Relaxed crystal structures

Hg2PCl2 (C2/m), relaxed in r2SCAN:
{"group": "C2/m", "cell": {"a": 8.75, "b": 8.024, "c": 7.697, "beta": 117.09}, "sites": [["Hg", "4e", 0.25, 0.25, 0], ["Hg", "4i", 0.2146, 0, 0.4275], ["P", "4i", 0.1399, 0, 0.0847], ["Cl", "4i", 0.6074, 0, 0.221], ["Cl", "4h", 0.5, 0.2765, 0.5]]}

Hg2PCl2 (C2/m), relaxed in r2SCAN:
{"group": "C2/m", "cell": {"a": 13.826, "b": 8.014, "c": 8.78, "beta": 97.34}, "sites": [["Hg", "4i", 0.211, 0, 0.4754], ["Hg", "4i", 0.2847, 0, 0.9779], ["Hg", "8j", 0.0146, 0.248, 0.7546], ["P", "4i", 0.0368, 0, 0.3964], ["P", "4i", 0.4527, 0, 0.0906], ["Cl", "4i", 0.1118, 0, 0.017], ["Cl", "4i", 0.3875, 0, 0.5141], ["Cl", "8j", 0.2331, 0.2244, 0.7445]]}

Hg2AsCl2 (C2/m), relaxed in r2SCAN:
{"group": "C2/m", "cell": {"a": 14.102, "b": 8.302, "c": 8.993, "beta": 97.99}, "sites": [["Hg", "4i", 0.2173, 0, 0.4797], ["Hg", "4i", 0.2776, 0, 0.9565], ["Hg", "8j", 0.0197, 0.2467, 0.757], ["As", "4i", 0.0407, 0, 0.39], ["As", "4i", 0.445, 0, 0.0911], ["Cl", "4i", 0.1111, 0, 0.0125], ["Cl", "4i", 0.3896, 0, 0.5205], ["Cl", "8j", 0.2299, 0.2229, 0.7389]]}

Hg2PCl2 (P21/c), relaxed in r2SCAN:
{"group": "P2_1/c", "cell": {"a": 7.695, "b": 9.098, "c": 8.048, "beta": 119.74}, "sites": [["Hg", "4e", -0.0018, 0.2318, 0.2218], ["Hg", "4e", 0.427, 0.5496, 0.2102], ["P", "4e", 0.0762, 0.6056, 0.0506], ["Cl", "4e", 0.2333, 0.5295, 0.677], ["Cl", "4e", 0.4131, 0.2087, 0.9424]]}

Cd2PCl2 (C2/m), no spin, relaxed in r2SCAN:
{"group": "C2/m", "cell": {"a": 13.992, "b": 7.956, "c": 8.837, "beta": 98.55}, "sites": [["Cd", "4i", 0.2155, 0, 0.4779], ["Cd", "4i", 0.2822, 0, 0.9267], ["Cd", "8j", 0.0296, 0.2468, 0.7564], ["P", "4i", 0.0355, 0, 0.3972], ["P", "4i", 0.446, 0, 0.0776], ["Cl", "4i", 0.1178, 0, 0.0031], ["Cl", "4i", 0.3932, 0, 0.5445], ["Cl", "8j", 0.2274, 0.2336, 0.7228]]}

Hg2SCl2 (I-42d), relaxed in r2SCAN:
{"group": "I-42d", "cell": {"a": 6.774, "c": 10.645}, "sites": [["Hg", "8d", 0.199, 0.25, 0.125], ["S", "4a", 0, 0, 0], ["Cl", "8d", 0.569, 0.25, 0.125]]}

Cd2SCl2 (I-42d), relaxed in r2SCAN:
{"group": "I-42d", "cell": {"a": 6.922, "c": 9.818}, "sites": [["Cd", "8d", 0.2032, 0.25, 0.125], ["S", "4a", 0, 0, 0], ["Cl", "8d", 0.5702, 0.25, 0.125]]}

Hg2AsCl2 (P21/c), relaxed in r2SCAN:
{"group": "P2_1/c", "cell": {"a": 7.789, "b": 9.335, "c": 8.428, "beta": 120.38}, "sites": [["Hg", "4e", 0.0129, 0.2271, 0.2222], ["Hg", "4e", 0.4397, 0.558, 0.2181], ["As", "4e", 0.0785, 0.6151, 0.0557], ["Cl", "4e", 0.23, 0.5263, 0.6884], ["Cl", "4e", 0.4128, 0.1982, 0.9366]]}
